Relaxed surfaces of As8Zr7Ni4 (Pm)

Miller indices refer to the conventional cell with roughly a = 6.9 Å, b = 3.9 Å, c = 12.9 Å, beta = 89.8°. A slab's termination, or an adsorbate's site, needn't be the most stable one. Unless it was free, the lattice is the bulk crystal's, which may come from another functional.

A (001) slab (16 As, 8 Ni and 14 Zr atoms), relaxed in r2SCAN with the first 16 atoms held:
38
Lattice="6.8792 0 0 0 7.8462 0 0 0 27.8037" pbc="T T F"
Ni 3.619 1.962 11.619
Ni 3.619 5.885 11.619
As 4.753 0 12.06
As 1.324 1.962 12.128
As 4.753 3.923 12.06
As 1.324 5.885 12.128
Ni 0.146 0 12.179
Ni 0.146 3.923 12.179
Zr 2.572 0 13.792
Zr 5.75 1.962 13.83
Zr 2.572 3.923 13.792
Zr 5.75 5.885 13.83
As 0.203 0 15.178
As 0.203 3.923 15.178
As 3.529 1.962 15.462
As 3.529 5.885 15.462
Zr 1.369 1.962 7.775
As 0.088 3.991 8.558
As 0.088 7.778 8.558
As 3.664 1.962 8.914
As 3.65 5.885 9.172
Zr 2.233 0.011 10.246
Zr 2.233 3.912 10.246
Zr 6.066 5.885 10.226
Zr 6.031 1.962 10.259
Zr 4.887 0.004 16.83
Zr 4.887 3.919 16.83
Zr 1.136 5.885 16.753
Zr 1.161 1.962 16.872
Ni 3.504 5.885 17.946
Ni 3.607 1.962 17.965
Ni 0.183 3.958 18.34
Ni 0.183 7.811 18.34
As 2.515 0.071 18.718
As 5.876 1.962 18.667
As 2.515 3.852 18.718
As 5.736 5.885 18.77
Zr 1.316 5.885 19.797

A (001) slab (8 As, 4 Ni and 7 Zr atoms), relaxed in r2SCAN with the first 8 atoms held:
19
Lattice="3.9231 0 0 0 6.8792 0 0 0 26.4402" pbc="T T F"
Ni 1.962 3.619 11.619
As 1.962 1.324 12.128
As 0 4.753 12.06
Ni 0 0.146 12.179
Zr 0 2.572 13.792
Zr 1.962 5.75 13.83
As 0 0.203 15.178
As 1.962 3.529 15.462
Zr 1.962 1.461 7.833
As 0 6.808 8.536
As 1.962 3.699 8.999
Zr 0 2.2 10.27
Zr 1.962 6.078 10.275
Zr 1.962 1.152 16.905
Zr 0 4.889 16.875
Ni 1.962 3.564 17.941
Ni 0 0.168 18.379
As 0 2.462 18.59
As 1.962 5.825 18.682

A (10-1) slab (16 As, 8 Ni and 14 Zr atoms), relaxed in r2SCAN with the first 15 atoms held:
38
Lattice="3.9231 0 0 0 14.5527 0 0 0 27.3114" pbc="T T F"
Zr 1.962 7.377 11.646
As 0 9.407 11.609
Zr 1.962 3.69 12.146
As 1.962 12.536 12.075
As 0 5.557 12.177
As 0 1.56 12.547
Ni 0 8.223 13.552
Zr 1.962 10.344 13.615
Ni 1.962 1.538 13.759
As 1.962 7.708 14.613
Zr 0 5.651 14.92
As 1.962 3.726 14.968
As 0 11.452 15.131
As 1.962 14.497 15.5
Zr 0 1.885 15.585
Ni 0 11.645 7.771
Zr 1.962 13.403 7.839
As 1.962 10.647 8.4
As 1.962 6.944 8.856
As 0 0.311 8.968
Zr 0 8.808 9.039
As 1.962 3.281 9.443
Zr 0 5.206 9.595
Zr 0 12.191 10.208
Ni 0 2.362 10.295
Ni 1.962 10.347 10.815
Zr 1.962 0.409 10.87
Zr 0 8.897 16.356
Ni 0 13.612 16.394
Zr 1.962 11.803 16.88
Ni 1.962 7.078 16.951
Zr 1.962 4.178 17.574
As 0 6.088 17.66
As 1.962 9.435 18.118
Zr 1.962 0.44 18.158
As 0 2.381 18.323
As 0 13.088 18.774
Ni 1.962 11.989 19.232

A (10-2) slab (24 As, 12 Ni and 21 Zr atoms), relaxed in r2SCAN with the first 19 atoms held:
57
Lattice="3.9231 0 0 0 18.8222 0 0 0 28.2928" pbc="T T F"
As 0 0.333 12.18
Zr 1.962 2.479 12.485
As 0 4.237 13.115
As 0 13.911 13.128
Zr 1.962 6.13 13.197
Ni 1.962 18.745 13.32
Ni 1.962 9.196 13.368
Zr 0 11.115 13.412
As 0 8.065 13.815
As 1.962 16.675 14.456
Zr 1.962 13.548 14.949
Ni 0 15.544 14.956
As 1.962 1.605 15.169
Zr 0 18.486 15.161
Ni 0 6.319 15.274
As 1.962 10.877 15.262
Zr 0 3.443 15.742
Zr 1.962 8.307 16.016
As 1.962 5.49 16.113
As 0 5.413 7.55
Zr 1.962 7.261 8.093
As 0 9.156 8.156
Ni 1.962 4.585 8.378
As 0 18.565 8.501
Zr 1.962 10.957 8.777
As 0 12.955 8.812
Zr 0 15.946 8.776
Ni 1.962 14.131 8.863
As 1.962 2.761 9.753
Ni 0 1.593 10.165
Zr 0 4.647 10.302
Zr 1.962 18.504 10.322
As 1.962 6.642 10.619
As 1.962 15.832 10.557
Ni 0 11.51 10.717
Zr 0 8.526 10.986
As 1.962 10.505 11.446
Zr 1.962 13.281 11.392
As 0 14.083 16.887
Zr 1.962 16.114 17.253
Ni 1.962 3.91 17.708
Ni 1.962 13.074 17.674
As 0 17.986 17.715
As 0 8.877 17.753
Zr 1.962 1.066 17.991
Zr 0 6.04 18.305
As 0 3.111 18.494
Ni 0 10.713 19.229
Zr 1.962 8.842 19.486
Zr 0 13.728 19.557
As 1.962 11.807 19.7
As 1.962 15.675 20.13
Zr 0 17.611 20.235
Ni 0 1.725 20.284
Zr 1.962 3.645 20.331
As 1.962 6.324 20.283
As 1.962 0.678 20.852
